Relaxed structures: Imma Zn2SnO4(100) [spinel (110)] on Pnma LaAsTe(101)

2 cells of Zn2SnO4(100) on 2 of LaAsTe(101), with [001] along [010]; the film is strained by +4.5% and −3.4% in the plane and +0.1% along its normal. The learned potential PET-MAD placed the film on the substrate, for up to three pairs of terminations. DFT then relaxed up to 6 Å on each side of the interface, with the rest of the substrate held and the rest of the film rigid, and the same atoms of each slab alone.

The interface (32 As, 32 La, 128 O, 32 Sn, 32 Te and 64 Zn atoms), relaxed in r2SCAN+rVV10:
320
Lattice="8.3667 0 0 0 13.0274 0 0 0 64" pbc="T T F"
Te 3.124 1.297 7.177
Te 7.308 1.297 7.177
La 1.031 3.659 7.702
La 5.215 3.659 7.702
Te 1.055 6.737 8.416
Te 5.239 6.737 8.416
As 3.126 10.321 9.238
As 7.309 10.321 9.238
La 1.04 12.833 9.277
La 5.223 12.833 9.277
As 3.119 4.44 9.803
As 7.302 4.44 9.803
As 1.038 2.943 10.487
As 5.221 2.943 10.487
La 3.142 7.63 10.715
La 7.326 7.63 10.715
As 1.037 10.194 10.766
As 5.221 10.194 10.766
Te 3.135 0.506 11.643
Te 7.319 0.506 11.643
La 3.138 3.692 12.777
La 7.321 3.692 12.777
Te 1.046 6.168 12.834
Te 5.229 6.168 12.834
Te 3.138 9.535 13.567
Te 7.321 9.535 13.567
La 1.046 12.012 13.624
La 5.229 12.012 13.624
Te 1.046 2.138 14.727
Te 5.229 2.138 14.727
As 3.138 5.563 15.544
As 7.321 5.563 15.544
La 1.046 8.066 15.582
La 5.229 8.066 15.582
As 3.138 12.712 16.028
As 7.321 12.712 16.028
As 1.046 11.23 16.654
As 5.229 11.23 16.654
La 3.138 2.849 17.1
La 7.321 2.849 17.1
As 1.046 5.352 17.138
As 5.229 5.352 17.138
Te 3.138 8.777 17.955
Te 7.321 8.777 17.955
Te 1.046 1.379 19.115
Te 5.229 1.379 19.115
La 3.138 11.931 19.058
La 7.321 11.931 19.058
Te 3.138 4.747 19.848
Te 7.321 4.747 19.848
La 1.046 7.223 19.906
La 5.229 7.223 19.906
Te 1.046 10.376 21.008
Te 5.229 10.376 21.008
As 3.138 0.774 21.825
As 7.321 0.774 21.825
La 1.046 3.278 21.863
La 5.229 3.278 21.863
As 3.138 7.924 22.309
As 7.321 7.924 22.309
As 1.046 6.442 22.935
As 5.229 6.442 22.935
As 1.046 0.564 23.419
As 5.229 0.564 23.419
La 3.138 11.088 23.381
La 7.321 11.088 23.381
Te 3.138 3.989 24.236
Te 7.321 3.989 24.236
La 3.138 7.142 25.339
La 7.321 7.142 25.339
Te 1.046 9.618 25.396
Te 5.229 9.618 25.396
Te 3.138 12.986 26.13
Te 7.321 12.986 26.13
La 1.046 2.435 26.187
La 5.229 2.435 26.187
Te 1.093 5.556 27.244
Te 5.301 5.616 27.191
As 7.278 9.017 28.085
La 0.993 11.412 28.121
As 3.172 8.9 28.157
La 5.205 11.477 28.179
As 3.139 3.017 28.553
As 7.084 2.94 28.844
As 5.021 1.509 29.112
La 3.265 6.169 29.525
La 7.463 6.446 29.491
As 0.532 1.31 29.59
As 1.178 8.782 29.714
As 5.288 8.795 29.713
Te 2.943 12.201 30.488
Te 7.35 12.246 30.537
Te 5.737 4.332 30.959
La 3.3 2.193 31.49
Te 0.995 4.735 31.669
La 7.455 1.905 32.343
Zn 3.077 11.475 32.878
O 5.187 1.759 32.984
O 5.008 8.293 32.999
O 5.107 11.573 33.042
O 4.832 5.082 33.115
Zn 2.798 5.164 33.3
O 3.093 3.268 34.041
O 3.104 0.06 34.227
Sn 5.255 9.894 34.185
Sn 5.182 0.114 34.334
O 7.247 0.348 34.287
O 7.162 3.34 34.307
Sn 5.213 6.78 34.281
O 3.112 10.131 34.322
Sn 5.12 3.45 34.425
O 3.109 6.616 34.541
O 7.195 6.722 34.474
O 7.24 9.91 34.46
Zn 8.082 5.066 34.567
Zn 2.415 8.404 34.729
Zn 7.949 11.615 34.731
Zn 2.362 1.691 34.86
O 5.102 1.785 35.708
O 5.134 8.363 35.726
O 5.181 11.609 35.748
O 5.136 5.033 35.774
Zn 7.292 8.341 35.768
Zn 7.203 1.809 35.92
Zn 3.134 11.541 35.921
O 1.046 5.078 36.041
O 0.924 1.827 36.07
Zn 3.186 5.235 36.124
O 1.001 8.349 36.063
O 1.007 11.62 36.06
O 2.991 0.108 37.345
O 3.004 3.558 37.344
O 7.306 0.312 37.374
O 7.311 3.342 37.362
Sn 0.969 3.475 37.438
Zn 6.325 5.11 37.419
Sn 0.956 6.732 37.444
O 7.318 6.838 37.407
Zn 4.069 8.388 37.409
O 7.325 9.852 37.411
Sn 0.966 9.973 37.443
O 2.996 10.097 37.396
Zn 6.293 11.564 37.411
Sn 0.963 0.191 37.462
Zn 4.018 1.816 37.451
O 2.992 6.66 37.491
O 0.984 1.838 38.792
O 0.969 5.091 38.794
O 0.984 8.352 38.792
O 0.969 11.605 38.794
Zn 7.252 1.838 38.922
Zn 3.069 5.094 38.922
Zn 7.252 8.352 38.922
Zn 3.069 11.607 38.922
O 5.153 1.834 39.053
O 5.169 5.094 39.052
O 5.153 8.347 39.053
O 5.169 11.608 39.052
O 3.143 0.09 40.419
Sn 5.161 0.208 40.421
O 7.179 0.329 40.421
Zn 2.163 1.83 40.421
O 7.179 3.347 40.42
Sn 5.161 3.465 40.421
O 3.143 3.586 40.422
Zn 8.157 5.102 40.422
O 3.143 6.603 40.419
Sn 5.161 6.721 40.421
O 7.179 6.843 40.421
Zn 2.163 8.344 40.421
O 7.179 9.861 40.42
Sn 5.161 9.978 40.421
O 3.143 10.099 40.422
Zn 8.157 11.615 40.422
O 5.153 1.835 41.79
O 5.168 5.095 41.789
O 5.153 8.348 41.79
O 5.168 11.609 41.789
Zn 7.252 1.837 41.919
Zn 3.069 5.095 41.919
Zn 7.252 8.351 41.919
Zn 3.069 11.609 41.919
O 0.986 1.837 42.049
O 0.97 5.09 42.05
O 0.986 8.351 42.049
O 0.97 11.604 42.05
O 2.996 0.09 43.416
Sn 0.977 0.208 43.418
O 7.327 0.329 43.419
Zn 3.974 1.845 43.419
O 7.327 3.347 43.416
Sn 0.977 3.464 43.418
O 2.995 3.586 43.418
Zn 6.347 5.087 43.418
O 2.996 6.604 43.416
Sn 0.977 6.721 43.418
O 7.327 6.843 43.419
Zn 3.974 8.358 43.419
O 7.327 9.86 43.416
Sn 0.977 9.978 43.418
O 2.995 10.1 43.418
Zn 6.347 11.601 43.418
O 0.984 1.838 44.786
O 0.969 5.091 44.787
O 0.984 8.352 44.786
O 0.969 11.605 44.787
Zn 7.252 1.838 44.915
Zn 3.069 5.094 44.915
Zn 7.252 8.352 44.915
Zn 3.069 11.607 44.915
O 5.153 1.834 45.047
O 5.169 5.094 45.046
O 5.153 8.347 45.047
O 5.169 11.608 45.046
O 3.143 0.09 46.413
Sn 5.161 0.208 46.415
O 7.179 0.329 46.415
Zn 2.163 1.83 46.414
O 7.179 3.347 46.413
Sn 5.161 3.465 46.415
O 3.143 3.586 46.415
Zn 8.157 5.102 46.416
O 3.143 6.603 46.413
Sn 5.161 6.721 46.415
O 7.179 6.843 46.415
Zn 2.163 8.344 46.414
O 7.179 9.861 46.413
Sn 5.161 9.978 46.415
O 3.143 10.099 46.415
Zn 8.157 11.615 46.416
O 5.153 1.835 47.784
O 5.168 5.095 47.783
O 5.153 8.348 47.784
O 5.168 11.609 47.783
Zn 7.252 1.837 47.912
Zn 3.069 5.095 47.912
Zn 7.252 8.351 47.912
Zn 3.069 11.609 47.912
O 0.986 1.837 48.042
O 0.97 5.09 48.043
O 0.986 8.351 48.042
O 0.97 11.604 48.043
O 2.996 0.09 49.41
Sn 0.977 0.208 49.412
O 7.327 0.329 49.412
Zn 3.974 1.845 49.412
O 7.327 3.347 49.409
Sn 0.977 3.464 49.411
O 2.995 3.586 49.411
Zn 6.347 5.087 49.411
O 2.996 6.604 49.41
Sn 0.977 6.721 49.412
O 7.327 6.843 49.412
Zn 3.974 8.358 49.412
O 7.327 9.86 49.409
Sn 0.977 9.978 49.411
O 2.995 10.1 49.411
Zn 6.347 11.601 49.411
O 0.984 1.838 50.779
O 0.969 5.091 50.781
O 0.984 8.352 50.779
O 0.969 11.605 50.781
Zn 7.252 1.838 50.909
Zn 3.069 5.094 50.909
Zn 7.252 8.352 50.909
Zn 3.069 11.607 50.909
O 5.153 1.834 51.04
O 5.169 5.094 51.039
O 5.153 8.347 51.04
O 5.169 11.608 51.039
O 3.136 0.094 52.411
Sn 5.15 0.206 52.391
O 7.181 0.311 52.404
O 7.18 3.362 52.4
Sn 5.15 3.465 52.391
O 3.136 3.578 52.412
Zn 8.234 5.093 52.445
O 3.136 6.608 52.411
Sn 5.15 6.72 52.391
O 7.181 6.824 52.404
O 7.18 9.876 52.4
Sn 5.15 9.979 52.391
O 3.136 10.092 52.412
Zn 8.234 11.606 52.445
Zn 2.108 1.835 52.466
Zn 2.108 8.349 52.466
O 5.21 1.837 53.747
O 5.21 8.35 53.747
Zn 7.372 1.837 53.799
O 5.168 5.092 53.753
Zn 7.372 8.35 53.799
O 5.168 11.606 53.753
Zn 3.06 5.091 54.047
Zn 3.06 11.605 54.047
O 0.969 1.835 54.143
O 0.912 5.091 54.114
O 0.969 8.349 54.143
O 0.912 11.604 54.114
Zn 3.69 1.834 54.991
Zn 3.69 8.348 54.991
Zn 6.555 5.092 55.11
Zn 6.555 11.606 55.11
O 3.026 0.139 55.364
O 3.026 3.527 55.362
O 3.026 6.652 55.364
O 3.026 10.041 55.362
O 7.217 0.313 55.45
O 7.215 3.357 55.45
O 7.217 6.827 55.45
O 7.215 9.87 55.45
Sn 1.031 0.156 55.627
Sn 1.03 3.513 55.626
Sn 1.031 6.67 55.627
Sn 1.03 10.027 55.626
Zn 7.188 1.836 56.581
Zn 7.188 8.35 56.581
O 0.735 1.836 56.841
O 0.792 5.091 56.812
O 0.735 8.35 56.841
O 0.792 11.604 56.812

The strained slab of Imma Zn2SnO4(100) [spinel (110)] alone (128 O, 32 Sn and 64 Zn atoms), relaxed in r2SCAN+rVV10:
224
Lattice="8.3667 0 0 0 13.0274 0 0 0 38.4" pbc="T T F"
O 4.99 1.835 7.302
O 4.938 5.093 7.277
O 4.99 8.349 7.301
O 4.938 11.606 7.276
Zn 3.013 5.093 7.519
Zn 3.014 11.606 7.518
Sn 5.211 0.256 8.494
Sn 5.211 3.414 8.494
Sn 5.211 6.77 8.494
Sn 5.211 9.928 8.494
O 3.042 0.099 8.66
O 3.042 3.572 8.66
O 3.042 6.613 8.66
O 3.042 10.086 8.66
O 7.199 0.272 8.757
O 7.198 3.399 8.756
O 7.198 6.786 8.757
O 7.198 9.912 8.756
Zn 2.388 1.836 9.024
Zn 2.388 8.349 9.024
Zn 7.858 5.092 9.162
Zn 7.858 11.606 9.162
O 5.085 1.835 10
O 5.154 5.093 9.979
O 5.085 8.349 10.001
O 5.154 11.606 9.979
Zn 7.249 1.836 10.07
Zn 7.249 8.35 10.07
Zn 3.188 5.093 10.312
Zn 3.188 11.607 10.312
O 0.99 1.836 10.366
O 1.03 5.093 10.373
O 0.99 8.35 10.366
O 1.03 11.607 10.373
O 2.999 0.106 11.712
Sn 0.97 0.208 11.729
O 7.324 0.317 11.702
Zn 4.056 1.836 11.68
O 7.323 3.355 11.7
Sn 0.97 3.464 11.729
O 2.999 3.567 11.711
Zn 6.282 5.093 11.658
O 2.999 6.619 11.712
Sn 0.97 6.722 11.729
O 7.324 6.831 11.702
Zn 4.055 8.35 11.68
O 7.323 9.869 11.7
Sn 0.97 9.978 11.729
O 2.999 10.08 11.711
Zn 6.282 11.607 11.658
O 0.986 1.838 13.077
O 0.971 5.091 13.078
O 0.986 8.352 13.077
O 0.971 11.605 13.078
Zn 7.254 1.838 13.206
Zn 3.071 5.094 13.207
Zn 7.254 8.352 13.206
Zn 3.071 11.607 13.207
O 5.155 1.833 13.338
O 5.171 5.094 13.337
O 5.155 8.347 13.338
O 5.171 11.608 13.337
O 3.145 0.089 14.704
Sn 5.163 0.207 14.706
O 7.181 0.329 14.706
Zn 2.165 1.83 14.706
O 7.181 3.347 14.704
Sn 5.163 3.464 14.706
O 3.145 3.586 14.707
Zn 8.159 5.101 14.707
O 3.145 6.603 14.704
Sn 5.163 6.721 14.706
O 7.181 6.843 14.706
Zn 2.165 8.344 14.706
O 7.181 9.86 14.704
Sn 5.163 9.978 14.706
O 3.145 10.099 14.707
Zn 8.159 11.615 14.707
O 5.154 1.834 16.075
O 5.17 5.095 16.074
O 5.154 8.348 16.075
O 5.17 11.608 16.074
Zn 7.254 1.837 16.203
Zn 3.071 5.095 16.203
Zn 7.254 8.35 16.203
Zn 3.071 11.609 16.203
O 0.987 1.837 16.334
O 0.972 5.09 16.334
O 0.987 8.351 16.334
O 0.972 11.604 16.334
O 2.998 0.09 17.701
Sn 0.979 0.207 17.703
O 7.328 0.329 17.703
Zn 3.976 1.845 17.703
O 7.329 3.346 17.7
Sn 0.979 3.464 17.703
O 2.997 3.586 17.703
Zn 6.348 5.087 17.702
O 2.998 6.603 17.701
Sn 0.979 6.721 17.703
O 7.328 6.842 17.703
Zn 3.976 8.358 17.703
O 7.329 9.86 17.7
Sn 0.979 9.978 17.703
O 2.997 10.1 17.703
Zn 6.348 11.601 17.702
O 0.986 1.838 19.07
O 0.971 5.091 19.072
O 0.986 8.352 19.07
O 0.971 11.605 19.072
Zn 7.254 1.838 19.2
Zn 3.071 5.094 19.2
Zn 7.254 8.352 19.2
Zn 3.071 11.607 19.2
O 5.155 1.833 19.331
O 5.171 5.094 19.33
O 5.155 8.347 19.331
O 5.171 11.608 19.33
O 3.145 0.089 20.697
Sn 5.163 0.207 20.699
O 7.181 0.329 20.699
Zn 2.165 1.83 20.699
O 7.181 3.347 20.698
Sn 5.163 3.464 20.699
O 3.145 3.586 20.7
Zn 8.159 5.101 20.7
O 3.145 6.603 20.697
Sn 5.163 6.721 20.699
O 7.181 6.843 20.699
Zn 2.165 8.344 20.699
O 7.181 9.86 20.698
Sn 5.163 9.978 20.699
O 3.145 10.099 20.7
Zn 8.159 11.615 20.7
O 5.154 1.834 22.068
O 5.17 5.095 22.067
O 5.154 8.348 22.068
O 5.17 11.608 22.067
Zn 7.254 1.837 22.197
Zn 3.071 5.095 22.197
Zn 7.254 8.35 22.197
Zn 3.071 11.609 22.197
O 0.987 1.837 22.327
O 0.972 5.09 22.328
O 0.987 8.351 22.327
O 0.972 11.604 22.328
O 2.998 0.09 23.695
Sn 0.979 0.207 23.696
O 7.328 0.329 23.697
Zn 3.976 1.845 23.697
O 7.329 3.346 23.694
Sn 0.979 3.464 23.696
O 2.997 3.586 23.696
Zn 6.348 5.087 23.696
O 2.998 6.603 23.695
Sn 0.979 6.721 23.696
O 7.328 6.842 23.697
Zn 3.976 8.358 23.697
O 7.329 9.86 23.694
Sn 0.979 9.978 23.696
O 2.997 10.1 23.696
Zn 6.348 11.601 23.696
O 0.986 1.838 25.064
O 0.971 5.091 25.065
O 0.986 8.352 25.064
O 0.971 11.605 25.065
Zn 7.254 1.838 25.193
Zn 3.071 5.094 25.194
Zn 7.254 8.352 25.193
Zn 3.071 11.607 25.194
O 5.155 1.833 25.325
O 5.171 5.094 25.324
O 5.155 8.347 25.325
O 5.171 11.608 25.324
O 3.137 0.094 26.695
Sn 5.152 0.206 26.676
O 7.183 0.311 26.688
O 7.182 3.362 26.685
Sn 5.152 3.465 26.675
O 3.138 3.578 26.696
Zn 8.236 5.092 26.729
O 3.137 6.607 26.695
Sn 5.152 6.72 26.676
O 7.183 6.824 26.688
O 7.182 9.875 26.685
Sn 5.152 9.978 26.675
O 3.138 10.092 26.696
Zn 8.236 11.606 26.729
Zn 2.11 1.835 26.75
Zn 2.11 8.349 26.75
O 5.212 1.836 28.032
O 5.17 5.092 28.038
O 5.212 8.35 28.032
O 5.17 11.605 28.038
Zn 7.374 1.836 28.084
Zn 7.374 8.35 28.084
Zn 3.062 5.091 28.332
Zn 3.062 11.605 28.332
O 0.971 1.835 28.427
O 0.914 5.09 28.398
O 0.971 8.348 28.427
O 0.914 11.604 28.398
Zn 3.692 1.834 29.276
Zn 3.692 8.348 29.276
Zn 6.557 5.092 29.395
Zn 6.557 11.605 29.395
O 3.028 0.138 29.648
O 3.028 3.527 29.647
O 3.028 6.652 29.648
O 3.028 10.041 29.647
O 7.219 0.313 29.735
O 7.217 3.357 29.735
O 7.219 6.827 29.735
O 7.217 9.87 29.735
Sn 1.033 0.156 29.911
Sn 1.032 3.513 29.91
Sn 1.033 6.67 29.911
Sn 1.032 10.027 29.91
Zn 7.19 1.836 30.866
Zn 7.19 8.35 30.866
O 0.737 1.836 31.125
O 0.794 5.09 31.097
O 0.737 8.349 31.125
O 0.794 11.604 31.097

The interface (32 As, 32 La, 128 O, 32 Sn, 32 Te and 64 Zn atoms), relaxed in r2SCAN+rVV10:
320
Lattice="8.3667 0 0 0 13.0274 0 0 0 64" pbc="T T F"
Te 3.124 1.297 6.802
Te 7.308 1.297 6.802
La 1.031 3.659 7.327
La 5.215 3.659 7.327
Te 1.055 6.737 8.041
Te 5.239 6.737 8.041
As 3.126 10.321 8.863
As 7.309 10.321 8.863
La 1.04 12.833 8.902
La 5.223 12.833 8.902
As 3.119 4.44 9.429
As 7.302 4.44 9.429
As 1.038 2.943 10.113
As 5.221 2.943 10.113
La 3.142 7.63 10.341
La 7.326 7.63 10.341
As 1.037 10.194 10.392
As 5.221 10.194 10.392
Te 3.135 0.506 11.269
Te 7.319 0.506 11.269
La 3.138 3.692 12.402
La 7.321 3.692 12.402
Te 1.046 6.168 12.459
Te 5.229 6.168 12.459
Te 3.138 9.535 13.193
Te 7.321 9.535 13.193
La 1.046 12.012 13.25
La 5.229 12.012 13.25
Te 1.046 2.138 14.352
Te 5.229 2.138 14.352
As 3.138 5.563 15.169
As 7.321 5.563 15.169
La 1.046 8.066 15.208
La 5.229 8.066 15.208
As 3.138 12.712 15.654
As 7.321 12.712 15.654
As 1.046 11.23 16.279
As 5.229 11.23 16.279
La 3.138 2.849 16.725
La 7.321 2.849 16.725
As 1.046 5.352 16.764
As 5.229 5.352 16.764
Te 3.138 8.777 17.581
Te 7.321 8.777 17.581
Te 1.046 1.379 18.74
Te 5.229 1.379 18.74
La 3.138 11.931 18.683
La 7.321 11.931 18.683
Te 3.138 4.747 19.474
Te 7.321 4.747 19.474
La 1.046 7.223 19.531
La 5.229 7.223 19.531
Te 1.046 10.376 20.634
Te 5.229 10.376 20.634
As 3.138 0.774 21.45
As 7.321 0.774 21.45
La 1.046 3.278 21.489
La 5.229 3.278 21.489
As 3.138 7.924 21.935
As 7.321 7.924 21.935
As 1.046 6.442 22.561
As 5.229 6.442 22.561
As 1.046 0.564 23.045
As 5.229 0.564 23.045
La 3.138 11.088 23.006
La 7.321 11.088 23.006
Te 3.138 3.989 23.862
Te 7.321 3.989 23.862
La 3.138 7.142 24.964
La 7.321 7.142 24.964
Te 1.046 9.618 25.021
Te 5.229 9.618 25.021
La 1.046 2.435 25.812
La 5.229 2.435 25.812
Te 3.138 12.986 25.755
Te 7.321 12.986 25.755
Te 1.028 5.577 26.918
Te 5.222 5.579 26.9
As 7.323 9.025 27.649
As 3.142 9.011 27.701
La 1.05 11.527 27.721
La 5.21 11.523 27.853
As 3.114 3.132 28.237
As 7.277 3.101 28.243
As 1.001 1.633 28.761
As 5.179 1.62 28.913
La 7.294 6.349 29.186
La 3.117 6.373 29.336
As 5.293 8.842 29.265
As 0.996 8.89 29.268
Te 7.383 12.034 30.092
Te 3.063 11.795 30.72
Te 5.257 4.712 31.25
O 3.075 7.614 31.151
La 2.751 2.317 31.324
La 7.424 2.244 31.41
Te 0.968 5.074 31.54
O 0.964 1.287 32.179
Zn 8.36 12.585 32.354
Sn 4.715 12.926 32.526
Zn 7.022 6.066 32.662
O 6.034 7.706 32.672
O 6.548 0.499 32.807
Sn 4.081 7.359 32.758
O 4.178 1.822 33.092
O 3.716 5.866 34.037
O 3.88 8.881 34.024
O 7.662 2.517 34.221
Zn 1.815 5.62 34.174
Zn 5.856 8.989 34.243
O 0.099 12.139 34.237
O 3.983 12.106 34.162
Zn 5.565 2.372 34.305
O 7.947 5.726 34.338
O 7.934 8.944 34.361
Zn 2.149 12.135 34.505
Sn 7.982 0.821 35.445
O 1.558 4.149 35.539
O 1.652 0.761 35.626
O 5.796 3.931 35.601
Sn 7.853 4.069 35.58
Zn 4.875 5.74 35.609
O 1.62 7.154 35.617
Zn 2.721 8.862 35.554
O 6.058 10.496 35.624
Sn 8.091 10.524 35.61
O 5.963 0.897 35.686
O 5.951 7.408 35.727
Sn 7.973 7.351 35.661
O 1.746 10.621 35.748
Zn 5.058 12.157 35.775
Zn 2.38 2.484 35.931
O 8.025 2.431 36.941
O 7.969 12.234 36.919
O 7.953 5.633 37.009
Zn 1.655 5.702 37.147
Zn 5.911 8.941 37.15
O 8 8.951 37.065
Zn 5.959 2.398 37.189
Zn 1.615 12.193 37.236
O 3.787 2.423 37.271
O 3.756 5.665 37.284
O 3.808 8.938 37.288
O 3.775 12.209 37.298
O 1.776 0.675 38.639
Sn 3.793 0.796 38.638
O 5.812 0.914 38.637
Zn 0.796 2.43 38.638
O 5.811 3.931 38.638
Sn 3.793 4.053 38.638
O 1.776 4.171 38.636
Zn 6.79 5.673 38.639
O 1.776 7.188 38.639
Sn 3.793 7.309 38.638
O 5.812 7.427 38.637
Zn 0.796 8.944 38.638
O 5.811 10.445 38.638
Sn 3.793 10.567 38.638
O 1.776 10.684 38.636
Zn 6.79 12.186 38.639
O 3.785 2.426 40.007
O 3.8 5.679 40.006
O 3.785 8.94 40.007
O 3.8 12.193 40.006
Zn 5.885 2.424 40.136
Zn 1.701 5.679 40.136
Zn 5.885 8.937 40.136
Zn 1.701 12.193 40.136
O 7.985 2.423 40.266
O 7.969 5.684 40.267
O 7.985 8.937 40.266
O 7.969 12.197 40.267
O 1.628 0.674 41.635
Sn 7.977 0.796 41.635
O 5.959 0.914 41.633
Zn 2.607 2.416 41.636
O 5.959 3.932 41.636
Sn 7.977 4.053 41.635
O 1.629 4.17 41.633
Zn 4.979 5.687 41.635
O 1.628 7.188 41.635
Sn 7.977 7.31 41.635
O 5.959 7.428 41.633
Zn 2.607 8.929 41.636
O 5.959 10.445 41.636
Sn 7.977 10.566 41.635
O 1.629 10.684 41.633
Zn 4.979 12.201 41.635
O 7.984 2.422 43.003
O 7.969 5.683 43.004
O 7.984 8.936 43.003
O 7.969 12.197 43.004
Zn 5.885 2.422 43.132
Zn 1.702 5.68 43.132
Zn 5.885 8.936 43.132
Zn 1.702 12.194 43.132
O 3.786 2.427 43.264
O 3.802 5.68 43.263
O 3.786 8.941 43.264
O 3.802 12.194 43.263
O 1.776 0.675 44.632
Sn 3.793 0.796 44.632
O 5.812 0.914 44.63
Zn 0.796 2.43 44.632
O 5.811 3.931 44.632
Sn 3.793 4.053 44.632
O 1.776 4.171 44.63
Zn 6.79 5.673 44.633
O 1.776 7.188 44.632
Sn 3.793 7.309 44.632
O 5.812 7.427 44.63
Zn 0.796 8.944 44.632
O 5.811 10.445 44.632
Sn 3.793 10.567 44.632
O 1.776 10.684 44.63
Zn 6.79 12.186 44.633
O 3.785 2.426 46.001
O 3.8 5.679 45.999
O 3.785 8.94 46.001
O 3.8 12.193 45.999
Zn 5.885 2.424 46.129
Zn 1.701 5.679 46.129
Zn 5.885 8.937 46.129
Zn 1.701 12.193 46.129
O 7.985 2.423 46.259
O 7.969 5.684 46.26
O 7.985 8.937 46.259
O 7.969 12.197 46.26
O 1.628 0.674 47.629
Sn 7.977 0.796 47.628
O 5.959 0.914 47.626
Zn 2.607 2.416 47.629
O 5.959 3.932 47.629
Sn 7.977 4.053 47.629
O 1.629 4.17 47.627
Zn 4.979 5.687 47.628
O 1.628 7.188 47.629
Sn 7.977 7.31 47.628
O 5.959 7.428 47.626
Zn 2.607 8.929 47.629
O 5.959 10.445 47.629
Sn 7.977 10.566 47.629
O 1.629 10.684 47.627
Zn 4.979 12.201 47.628
O 7.984 2.422 48.996
O 7.969 5.683 48.998
O 7.984 8.936 48.996
O 7.969 12.197 48.998
Zn 5.885 2.422 49.126
Zn 1.702 5.68 49.126
Zn 5.885 8.936 49.126
Zn 1.702 12.194 49.126
O 3.786 2.427 49.257
O 3.802 5.68 49.256
O 3.786 8.941 49.257
O 3.802 12.194 49.256
O 1.776 0.675 50.626
Sn 3.793 0.796 50.625
O 5.812 0.914 50.624
Zn 0.796 2.43 50.625
O 5.811 3.931 50.625
Sn 3.793 4.053 50.625
O 1.776 4.171 50.623
Zn 6.79 5.673 50.626
O 1.776 7.188 50.626
Sn 3.793 7.309 50.625
O 5.812 7.427 50.624
Zn 0.796 8.944 50.625
O 5.811 10.445 50.625
Sn 3.793 10.567 50.625
O 1.776 10.684 50.623
Zn 6.79 12.186 50.626
O 3.823 2.419 51.96
O 3.802 5.683 51.998
O 3.823 8.933 51.96
O 3.802 12.197 51.998
Zn 5.906 2.425 52.118
Zn 1.661 5.676 52.066
Zn 5.906 8.938 52.118
Zn 1.661 12.19 52.066
O 7.932 5.705 52.246
O 7.932 12.219 52.246
O 7.963 2.402 52.289
O 7.963 8.916 52.289
O 1.645 0.704 53.537
Zn 2.613 2.426 53.535
O 1.609 4.128 53.545
O 1.645 7.217 53.537
Zn 2.613 8.94 53.535
O 1.609 10.642 53.545
O 5.943 3.918 53.646
Sn 7.943 4.09 53.613
O 5.943 10.432 53.646
Sn 7.943 10.604 53.613
Sn 7.997 0.774 53.687
Zn 4.929 5.657 53.718
Sn 7.997 7.288 53.687
Zn 4.929 12.171 53.718
O 5.978 0.88 53.772
O 5.978 7.394 53.772
Zn 1.911 5.731 54.878
Zn 1.911 12.245 54.878
O 7.997 2.452 55.033
O 8.269 5.661 54.966
O 7.997 8.966 55.033
O 8.269 12.175 54.966
Zn 5.641 2.312 55.107
O 3.602 2.35 55.144
Zn 5.641 8.826 55.107
O 3.602 8.864 55.144
O 3.744 5.535 55.276
O 3.744 12.049 55.276
Zn 0.777 3.142 56.259
Zn 0.777 9.655 56.259
Sn 3.807 3.877 56.403
Sn 3.807 10.391 56.403
O 5.62 3.329 56.771
O 5.62 9.843 56.771
O 1.997 4.048 57.181
O 1.997 10.562 57.181
